Relaxed structures: I-42d SiO2(101) on P42/mbc SeO2(100)

4 cells of SiO2(101) on 2 of SeO2(100), with [010] along [01-1]; the film is strained by +1.2% and −4.0% in the plane and +0.0% along its normal. The learned potential PET-MAD placed the film on the substrate, for up to three pairs of terminations. DFT then relaxed up to 6 Å on each side of the interface, with the rest of the substrate held and the rest of the film rigid, and the same atoms of each slab alone.

The interface (160 O, 40 Se and 40 Si atoms), relaxed in r2SCAN+rVV10:
240
Lattice="5.0592 8.2437 0 -5.0592 8.2437 0 0 0 56" pbc="T T F"
O -0.015 2.524 6.534
O -0.015 10.768 6.534
Se -0.011 2.302 8.107
Se -0.011 10.546 8.107
O -3.808 9.204 8.293
O -1.265 9.197 8.307
O 1.252 9.204 8.293
O 3.795 9.197 8.307
O -2.523 11.926 8.466
O 2.537 11.926 8.466
Se -2.531 5.262 8.824
Se 2.529 5.262 8.824
Se -2.543 9.311 9.53
Se 2.516 9.311 9.53
O 1.21 5.241 10.033
O -2.547 7.723 9.99
O 2.512 7.723 9.99
O 1.21 13.484 10.033
O -1.248 5.259 10.078
O -1.248 13.502 10.078
Se -0.01 6.588 10.214
Se -0.01 14.831 10.214
O -0.004 1.466 10.877
O -0.004 9.709 10.877
O 0.01 6.756 11.824
O 0.01 14.999 11.824
Se -0.001 1.723 12.481
O -1.268 3.016 12.544
O 1.27 3.013 12.542
Se -0.001 9.966 12.481
O -1.268 11.26 12.544
O 1.27 11.256 12.542
O -2.53 8.746 12.83
O 2.53 8.746 12.83
Se -2.53 7.13 13.114
Se 2.53 7.13 13.114
Se -2.53 11.251 13.832
Se 2.53 11.251 13.832
O -2.53 4.624 14.117
O 2.53 4.624 14.117
Se 0 5.824 14.42
O -3.794 7.114 14.404
O -1.265 7.114 14.404
O 1.265 7.114 14.404
O 3.794 7.114 14.404
Se 0 14.068 14.42
O 0 2.704 15.032
O 0 10.948 15.032
O 0 5.539 16.037
O 0 13.783 16.037
Se 0 2.42 16.648
Se 0 10.664 16.648
O -3.794 9.374 16.664
O -1.265 9.374 16.664
O 1.265 9.374 16.664
O 3.794 9.374 16.664
O -2.53 11.863 16.952
O 2.53 11.863 16.952
Se -2.53 5.236 17.236
Se 2.53 5.236 17.236
Se -2.53 9.358 17.954
Se 2.53 9.358 17.954
O -2.53 7.741 18.238
O 2.53 7.741 18.238
O -1.265 5.252 18.526
O 1.265 5.252 18.526
Se 0 6.542 18.542
O -1.265 13.496 18.526
O 1.265 13.496 18.526
Se 0 14.786 18.542
O 0 1.418 19.154
O 0 9.661 19.154
O 0 6.826 20.159
O 0 15.07 20.159
Se 0 1.702 20.77
O -1.265 2.992 20.786
O 1.265 2.992 20.786
Se 0 9.946 20.77
O -1.265 11.236 20.786
O 1.265 11.236 20.786
O -2.53 8.746 21.074
O 2.53 8.746 21.074
Se -2.53 7.13 21.358
Se 2.53 7.13 21.358
Se -2.53 11.251 22.076
Se 2.53 11.251 22.076
O 2.52 4.626 22.334
O -2.517 4.62 22.352
O -1.263 7.117 22.638
O 1.266 7.109 22.642
Se -0.005 5.846 22.662
O -3.79 7.118 22.654
O 3.793 7.116 22.651
Se 0.005 14.088 22.673
O -0.016 10.838 23.176
O 0.116 2.545 23.603
O -0.009 5.607 24.288
O 0 13.852 24.3
O 1.246 9.151 24.836
Se -0.048 10.33 24.779
O -1.371 9.258 24.867
O -2.551 11.955 25.056
Se -0.001 2.52 25.229
O 2.598 12.108 25.201
Se 2.556 5.304 25.258
Se -2.477 5.45 25.444
O 3.746 9.545 25.354
O -3.895 9.459 25.694
Se 2.352 9.558 26.5
O 1.292 5.365 26.58
O -1.27 13.562 26.622
Se 0.12 6.658 26.716
Se -2.418 9.684 26.729
Se -0.066 14.823 26.728
O -1.224 5.521 26.79
O 1.291 13.724 26.757
O 2.476 7.955 26.895
O -2.31 8.129 27.198
O 3.42 10.362 27.934
O -3.497 10.392 28.159
O 0.27 6.744 28.408
O -0.103 14.795 28.42
O 1.792 4.582 29.318
Si 1.409 3.003 29.501
Si 3.782 10.211 29.481
Si 1.268 6.075 29.568
O 2.574 7.002 29.702
Si 4.166 7.221 29.703
O 4.485 8.769 29.749
O -0.159 3.051 29.936
O 2.544 10.362 30.543
O -2.754 10.646 30.731
O 0.266 6.262 30.799
O -0.146 14.7 30.892
Si 2.367 10.075 32.126
Si -2.803 9.977 32.202
Si -0.193 5.927 32.3
O -1.77 5.603 32.394
O -4.214 9.233 32.389
O 0.843 9.655 32.408
O -1.827 13.441 32.368
Si -0.344 14.073 32.355
O -1.625 8.91 32.472
O 3.327 8.861 32.601
O 0.787 12.968 32.639
O 0.658 4.65 32.8
O 2.758 11.352 33.049
Si -2.768 4.643 33.229
O 0.179 7.194 33.23
Si -0.207 8.764 33.234
Si 2.169 4.454 33.324
Si 4.754 8.601 33.306
O -2.604 11.115 33.349
O -0.155 15.24 33.459
O -0.213 0.981 34.788
O -2.743 5.103 34.788
O 2.317 5.103 34.788
O -0.213 9.225 34.788
Si 2.029 4.626 36.302
Si -0.5 8.748 36.302
Si 4.559 8.748 36.302
Si 2.029 12.87 36.302
O 0.501 4.12 36.397
O -2.029 8.242 36.397
O 3.03 8.242 36.397
O 0.501 12.364 36.397
O -2.031 3.443 36.749
O -4.56 7.565 36.749
O 0.499 7.565 36.749
O -2.031 11.687 36.749
O -0.197 1.726 37.307
Si -0.53 3.301 37.329
O -2.726 5.848 37.307
O 2.333 5.848 37.307
Si -3.06 7.423 37.329
Si 1.999 7.423 37.329
O -0.197 9.97 37.307
Si -0.53 11.545 37.329
O -0.394 3.827 38.846
O -2.924 7.949 38.846
O 2.135 7.949 38.846
O -0.394 12.071 38.846
Si -0.681 3.35 40.361
Si -3.211 7.472 40.361
Si 1.848 7.472 40.361
Si -0.681 11.594 40.361
O 0.32 6.967 40.456
O -2.21 11.089 40.456
O 2.849 11.089 40.456
O 0.32 15.211 40.456
O 0.318 2.167 40.807
O -2.212 6.289 40.807
O 2.848 6.289 40.807
O 0.318 10.411 40.807
O -0.378 4.573 41.366
Si -0.711 6.148 41.387
O -2.907 8.695 41.366
O 2.152 8.695 41.366
Si -3.241 10.27 41.387
Si 1.818 10.27 41.387
O -0.378 12.816 41.366
Si -0.711 14.392 41.387
O -0.575 6.673 42.905
O -3.105 10.795 42.905
O 1.954 10.795 42.905
O -0.575 14.917 42.905
Si -3.305 10.067 44.32
Si -0.775 14.189 44.32
Si -0.754 6.027 44.376
Si 1.776 10.149 44.376
O 0.26 1.285 44.526
O -2.237 5.433 44.486
O 2.789 5.407 44.526
O -2.257 8.885 44.542
O 0.293 9.555 44.486
O 0.272 13.007 44.542
O 0.28 4.795 44.618
O 2.809 8.917 44.618
Si -0.835 8.783 45.334
Si 1.695 12.904 45.334
Si 1.662 4.684 45.429
Si 4.192 8.806 45.429
O -0.492 7.21 45.458
O -2.94 11.248 45.517
O 2.038 11.332 45.458
O -0.411 15.37 45.517
O -1.058 9.616 46.714
O 1.471 13.738 46.714
O 1.502 5.153 46.924
O 4.032 9.275 46.924
Si -2.398 10.409 47.156
Si 0.132 14.531 47.156
O -3.577 9.38 47.257
O -1.047 13.502 47.257
Si 0.084 0.869 48.183
Si 2.613 4.991 48.183
O -2.267 11.569 48.201
O 0.262 15.691 48.201
O -0.135 1.68 49.452
O 2.395 5.802 49.452

The strained slab of I-42d SiO2(101) alone (80 O and 40 Si atoms), relaxed in r2SCAN+rVV10:
120
Lattice="5.0592 8.2437 0 -5.0592 8.2437 0 0 0 34.56" pbc="T T F"
O -2.926 10.566 6.62
O -0.478 14.894 6.563
Si 1.325 2.407 7.888
Si 3.836 6.579 7.873
O 2.564 5.493 8.088
O 0.061 1.348 8.206
O 0.415 3.851 8.197
O 2.961 7.977 8.379
Si 1.096 5.223 8.473
Si 3.674 9.329 8.674
O 0.15 6.375 9.087
O 2.688 10.534 9.123
O -0.374 14.593 9.292
O -2.943 10.604 9.364
Si 0.261 6.394 10.715
Si 2.773 10.551 10.745
Si -0.09 14.071 10.743
O 3.902 9.315 10.805
O -1.094 9.44 10.835
Si -2.616 9.988 10.772
O 1.435 13.533 10.842
O 1.356 5.173 10.85
O -3.627 8.787 11.2
O -1.106 12.894 11.207
O 0.865 7.747 11.33
O -1.648 3.627 11.38
O -1.15 6.145 11.44
O 1.388 10.257 11.485
Si -2.316 5.067 11.732
Si 0.205 9.177 11.728
Si -0.033 0.344 11.81
Si 2.484 4.461 11.819
O -2.844 11.126 11.931
O -0.33 15.257 11.858
O -0.195 1.008 13.279
O -2.725 5.13 13.279
O 2.335 5.13 13.279
O -0.195 9.252 13.279
Si 2.047 4.653 14.794
Si -0.482 8.775 14.794
Si 4.577 8.775 14.794
Si 2.047 12.897 14.794
O 0.519 4.148 14.888
O -2.011 8.27 14.888
O 3.049 8.27 14.888
O 0.519 12.392 14.888
O -2.012 3.47 15.24
O -4.542 7.592 15.24
O 0.517 7.592 15.24
O -2.012 11.714 15.24
O -0.179 1.754 15.799
Si -0.512 3.329 15.82
O -2.708 5.876 15.799
O 2.351 5.876 15.799
Si -3.042 7.451 15.82
Si 2.018 7.451 15.82
O -0.179 9.997 15.799
Si -0.512 11.572 15.82
O -0.376 3.854 17.337
O -2.906 7.976 17.337
O 2.154 7.976 17.337
O -0.376 12.098 17.337
Si -0.663 3.377 18.852
O 0.338 6.994 18.947
Si -3.193 7.499 18.852
Si 1.866 7.499 18.852
O -2.192 11.116 18.947
O 2.867 11.116 18.947
Si -0.663 11.621 18.852
O 0.338 15.238 18.947
O 0.336 2.195 19.299
O -2.194 6.317 19.299
O 2.866 6.317 19.299
O 0.336 10.439 19.299
O -0.36 4.6 19.857
Si -0.693 6.175 19.879
O -2.889 8.722 19.857
O 2.17 8.722 19.857
Si -3.223 10.297 19.879
Si 1.836 10.297 19.879
O -0.36 12.844 19.857
Si -0.693 14.419 19.879
O -0.557 6.701 21.396
O -3.087 10.823 21.396
O 1.972 10.823 21.396
O -0.557 14.944 21.396
Si -3.287 10.094 22.811
Si -0.757 14.216 22.811
Si -0.736 6.054 22.867
Si 1.794 10.176 22.867
O 0.278 1.313 23.017
O 2.807 5.435 23.017
O -2.219 5.46 22.978
O -2.239 8.912 23.033
O 0.311 9.582 22.978
O 0.29 13.034 23.033
O 0.298 4.822 23.11
O 2.828 8.944 23.11
Si -0.816 8.81 23.826
Si 1.713 12.932 23.826
Si 1.68 4.711 23.92
O -0.474 7.238 23.949
Si 4.21 8.833 23.92
O 2.056 11.36 23.949
O -2.922 11.276 24.009
O -0.393 15.398 24.009
O -1.04 9.643 25.206
O 1.49 13.765 25.206
O 1.52 5.18 25.416
O 4.05 9.302 25.416
Si -2.379 10.436 25.647
Si 0.15 14.558 25.647
O -3.558 9.407 25.748
O -1.029 13.529 25.748
Si 0.102 0.897 26.674
Si 2.631 5.019 26.674
O -2.249 11.596 26.692
O 0.28 15.718 26.692
O -0.117 1.707 27.943
O 2.413 5.829 27.943

The interface (160 O, 40 Se and 40 Si atoms), relaxed in r2SCAN+rVV10:
240
Lattice="5.0592 8.2437 0 -5.0592 8.2437 0 0 0 56" pbc="T T F"
O -0.015 2.524 6.872
O -0.015 10.768 6.872
Se -0.011 2.302 8.444
Se -0.011 10.546 8.444
O -3.808 9.204 8.63
O -1.265 9.197 8.645
O 1.252 9.204 8.63
O 3.795 9.197 8.645
O -2.523 11.926 8.803
O 2.537 11.926 8.803
Se -2.531 5.262 9.162
Se 2.529 5.262 9.162
Se -2.543 9.311 9.868
Se 2.516 9.311 9.868
O -2.547 7.723 10.328
O 2.512 7.723 10.328
O 1.21 5.241 10.37
O -1.248 5.259 10.416
O -1.248 13.502 10.416
O 1.21 13.484 10.37
Se -0.01 6.588 10.551
Se -0.01 14.831 10.551
O -0.004 1.466 11.215
O -0.004 9.709 11.215
O 0.01 6.756 12.162
O 0.01 14.999 12.162
Se -0.001 1.723 12.819
Se -0.001 9.966 12.819
O -1.268 3.016 12.882
O 1.27 3.013 12.879
O -1.268 11.26 12.882
O 1.27 11.256 12.879
O -2.53 8.746 13.168
O 2.53 8.746 13.168
Se -2.53 7.13 13.452
Se 2.53 7.13 13.452
Se -2.53 11.251 14.17
Se 2.53 11.251 14.17
O -2.53 4.624 14.454
O 2.53 4.624 14.454
O -3.794 7.114 14.742
O -1.265 7.114 14.742
O 1.265 7.114 14.742
O 3.794 7.114 14.742
Se 0 5.824 14.758
Se 0 14.068 14.758
O 0 2.704 15.369
O 0 10.948 15.369
O 0 5.539 16.374
O 0 13.783 16.374
Se 0 2.42 16.986
O -3.794 9.374 17.002
O -1.265 9.374 17.002
O 1.265 9.374 17.002
O 3.794 9.374 17.002
Se 0 10.664 16.986
O -2.53 11.863 17.289
O 2.53 11.863 17.289
Se -2.53 5.236 17.574
Se 2.53 5.236 17.574
Se -2.53 9.358 18.292
Se 2.53 9.358 18.292
O -2.53 7.741 18.576
O 2.53 7.741 18.576
O -1.265 5.252 18.864
O 1.265 5.252 18.864
Se 0 6.542 18.88
O -1.265 13.496 18.864
O 1.265 13.496 18.864
Se 0 14.786 18.88
O 0 1.418 19.491
O 0 9.661 19.491
O 0 6.826 20.496
O 0 15.07 20.496
Se 0 1.702 21.108
O -1.265 2.992 21.124
O 1.265 2.992 21.124
Se 0 9.946 21.108
O -1.265 11.236 21.124
O 1.265 11.236 21.124
O -2.53 8.746 21.411
O 2.53 8.746 21.411
Se -2.53 7.13 21.696
Se 2.53 7.13 21.696
Se -2.53 11.251 22.414
Se 2.53 11.251 22.414
O -2.513 4.613 22.709
O 2.542 4.619 22.677
O -3.783 7.133 22.971
O 1.278 7.142 23.029
O 3.794 7.106 22.974
O -1.271 7.181 22.995
Se 0.026 14.069 23.029
Se -0.02 5.925 23.137
O -0.036 10.858 23.555
O -0.393 2.096 24.068
O 0.058 13.824 24.631
O -0.084 5.773 24.776
O 1.962 3.527 25.207
O -1.431 9.318 25.232
Se 0.081 10.495 25.165
O 1.25 9.337 25.332
O -2.274 3.804 25.543
Se 2.575 4.981 25.627
Se -0.118 2.228 25.652
O -3.973 9.099 25.848
Se -2.432 5.323 26.042
O 3.74 9.307 26.445
Se -2.412 9.362 26.681
O -1.316 12.672 26.692
O 1.477 5.422 27.184
O -1.123 5.325 27.311
Se 0.2 6.55 27.301
O -2.189 7.846 27.255
O 1.186 12.936 27.297
Se 2.354 9.894 27.392
O 1.922 8.485 28.084
Se -0.127 13.693 28.065
O 3.474 10.667 28.694
O 0.276 6.493 29.024
O -0.62 12.236 28.99
O 1.079 14.537 29.206
Si -1.755 2.887 30.232
Si 0.923 7.137 30.396
O -2.5 8.28 30.379
O 2.161 4.27 30.456
Si -3.757 7.265 30.48
Si -1.357 12.05 30.464
O 2.035 12.119 30.477
O 2.521 7.323 30.574
O -0.381 3.599 30.721
O 0.154 8.506 30.703
O -0.027 16.39 30.721
O -1.331 10.537 31.019
Si -1.302 8.935 31.249
O 3.057 9.846 31.185
Si 3.554 8.327 31.33
Si 0.826 4.423 31.374
O -0.425 12.989 31.38
O 0.467 6 31.465
Si 1.193 12.935 31.583
O -3.42 6.245 31.713
O -1.402 8.431 32.792
O 1.155 3.942 32.892
O 3.645 8.018 32.917
O 1.374 12.186 32.994
Si 0.914 4.475 34.402
Si -1.621 8.621 34.385
Si 3.438 8.595 34.404
Si 0.925 12.722 34.44
O -0.613 4.981 34.523
O -3.159 9.076 34.541
O 1.912 9.1 34.526
O -0.609 13.216 34.521
O -0.616 1.542 34.863
O -3.146 5.664 34.863
O 1.913 5.664 34.863
O -0.616 9.786 34.863
Si 0.884 1.684 35.443
O 1.218 3.259 35.421
Si -1.645 5.806 35.443
Si 3.414 5.806 35.443
O -1.312 7.381 35.421
O 3.747 7.381 35.421
Si 0.884 9.928 35.443
O 1.218 11.503 35.421
O -1.51 5.28 36.96
O -4.039 9.402 36.96
O 1.02 9.402 36.96
O -1.509 13.524 36.96
Si 0.733 1.635 38.475
Si -1.797 5.757 38.475
Si 3.263 5.757 38.475
Si 0.733 9.879 38.475
O -0.796 2.141 38.57
O -3.325 6.262 38.57
O 1.734 6.262 38.57
O -0.796 10.384 38.57
O -0.797 6.94 38.922
O -3.327 11.062 38.922
O 1.732 11.062 38.922
O -0.797 15.184 38.922
O -1.493 4.535 39.48
Si 0.703 7.081 39.502
O -4.023 8.656 39.48
O 1.036 8.656 39.48
Si -1.827 11.203 39.502
Si 3.233 11.203 39.502
O -1.493 12.778 39.48
Si 0.703 15.325 39.502
O 0.839 6.556 41.019
O -1.691 10.678 41.019
O 3.369 10.678 41.019
O 0.839 14.8 41.019
Si 0.552 7.033 42.534
Si -1.978 11.155 42.534
Si 3.081 11.155 42.534
Si 0.552 15.276 42.534
O 1.553 3.416 42.629
O -0.977 7.538 42.629
O 4.082 7.538 42.629
O 1.553 11.66 42.629
O -0.979 4.094 42.98
O -3.508 8.216 42.98
O 1.551 8.216 42.98
O -0.978 12.337 42.98
O 0.855 5.81 43.539
O -1.674 9.932 43.539
O 3.385 9.932 43.539
O 0.855 14.054 43.539
Si 0.522 4.235 43.56
Si -2.008 8.357 43.56
Si 3.051 8.357 43.56
Si 0.522 12.479 43.56
O 0.712 3.731 45.06
O -1.818 7.853 45.06
O 3.122 7.942 45.206
O 0.592 12.064 45.206
O 1.821 9.985 46.305
O -0.708 14.107 46.305
O 1.738 5.73 46.397
Si 2.986 6.662 46.443
O -0.791 9.852 46.397
Si 0.456 10.784 46.443
Si 0.678 4.47 46.507
Si -1.851 8.592 46.507
Si 3.144 9.149 46.596
Si 0.614 13.271 46.596
O -0.639 1.778 46.706
O -0.75 5.126 46.718
O -3.169 5.9 46.706
O -3.279 9.248 46.718
O 2.947 7.846 47.55
O 0.417 11.967 47.55
O 1.175 3.406 47.588
O -1.355 7.527 47.588
Si 0.747 1.809 47.714
Si -1.783 5.931 47.714
O 0.483 1.177 49.09
O -2.047 5.299 49.09

The strained slab of I-42d SiO2(101) alone (80 O and 40 Si atoms), relaxed in r2SCAN+rVV10:
120
Lattice="5.0592 8.2437 0 -5.0592 8.2437 0 0 0 33.6" pbc="T T F"
O -0.309 2.155 6.894
O -2.688 6.171 6.886
O -3.936 8.355 7.877
Si -0.248 0.937 8.013
Si -2.671 7.386 8.013
Si -0.154 3.262 8.118
O 1.251 4.078 8.086
Si -2.791 5.062 8.11
O -1.264 8.193 8.074
O 3.5 8.233 8.062
O 0.945 12.372 8.075
O -1.431 4.217 8.245
O -0.166 2.044 9.249
O 2.915 5.905 9.173
O -2.85 6.278 9.24
O 0.378 10.029 9.17
Si 2.29 4.428 9.293
Si 2.726 7.496 9.292
O 1.114 7.65 9.29
Si -0.233 8.545 9.287
Si 0.18 11.617 9.3
O -1.432 11.763 9.309
O 1.376 4.148 10.599
O 3.521 8.042 10.598
O -1.138 8.262 10.598
O 0.991 12.163 10.599
Si 0.956 4.504 12.11
Si -1.571 8.624 12.105
Si 3.457 8.614 12.109
Si 0.926 12.737 12.111
O -0.581 4.989 12.204
O -3.107 9.113 12.203
O 1.934 9.126 12.22
O -0.596 13.247 12.22
O -0.585 1.559 12.559
O -3.115 5.681 12.559
O 1.944 5.681 12.559
O -0.585 9.803 12.559
Si 0.915 1.701 13.139
O 1.248 3.276 13.117
Si -1.615 5.822 13.139
Si 3.445 5.822 13.139
O -1.281 7.397 13.117
O 3.778 7.397 13.117
Si 0.915 9.944 13.139
O 1.248 11.519 13.117
O -1.479 5.297 14.656
O -4.008 9.419 14.656
O 1.051 9.419 14.656
O -1.479 13.541 14.656
Si 0.764 1.652 16.171
Si -1.766 5.774 16.171
Si 3.293 5.774 16.171
Si 0.764 9.896 16.171
O -0.765 2.157 16.265
O -3.294 6.279 16.265
O 1.765 6.279 16.265
O -0.765 10.401 16.265
O -0.767 6.957 16.617
O -3.296 11.078 16.617
O 1.763 11.078 16.617
O -0.766 15.2 16.617
Si -1.796 2.976 17.197
O -1.462 4.551 17.176
Si -4.325 7.098 17.197
Si 0.734 7.098 17.197
O -3.992 8.673 17.176
O 1.067 8.673 17.176
Si -1.796 11.22 17.197
O -1.462 12.795 17.176
O 0.87 6.572 18.715
O -1.66 10.694 18.715
O 3.399 10.694 18.715
O 0.87 14.816 18.715
Si 0.583 7.049 20.229
Si -1.947 11.171 20.229
Si 3.112 11.171 20.229
Si 0.583 15.293 20.229
O 1.584 3.433 20.324
O -0.946 7.555 20.324
O 4.113 7.555 20.324
O 1.584 11.677 20.324
O -0.948 4.11 20.676
O -3.477 8.232 20.676
O 1.582 8.232 20.676
O -0.948 12.354 20.676
O 0.886 5.827 21.235
O -1.643 9.949 21.235
O 3.416 9.949 21.235
O 0.886 14.07 21.235
Si 0.553 4.252 21.256
Si -1.977 8.374 21.256
Si 3.082 8.374 21.256
Si 0.553 12.495 21.256
O 0.742 3.748 22.756
O -1.787 7.87 22.756
O 3.153 7.959 22.901
O 0.623 12.081 22.901
O 1.852 10.001 24
O -0.677 14.123 24
O 1.769 5.747 24.093
Si 3.017 6.679 24.139
O -0.76 9.869 24.093
Si 0.487 10.8 24.139
Si 0.709 4.487 24.203
Si -1.821 8.608 24.203
Si 3.174 9.165 24.292
Si 0.645 13.287 24.292
O -0.609 1.795 24.402
O -0.719 5.143 24.413
O -3.138 5.916 24.402
O -3.248 9.264 24.413
O 2.978 7.862 25.245
O 0.448 11.984 25.245
O 1.206 3.422 25.284
O -1.324 7.544 25.284
Si 0.778 1.825 25.41
Si -1.752 5.947 25.41
O 0.513 1.194 26.785
O -2.016 5.316 26.785
